Relaxed crystal structures

V3Se3S (P21/m), relaxed in r2SCAN:
{"group": "P2_1/m", "cell": {"a": 9.65, "b": 3.62, "c": 9.738, "beta": 121.3}, "sites": [["V", "2e", 0.1162, 0.25, 0.4787], ["V", "2e", 0.3521, 0.25, 0.8635], ["V", "2e", 0.5139, 0.25, 0.6407], ["Se", "2e", 0.6679, 0.25, 0.3375], ["Se", "2e", 0.2971, 0.25, 0.3445], ["S", "2e", 0.0515, 0.25, 0.685], ["Se", "2e", 0.653, 0.25, 0.96]]}
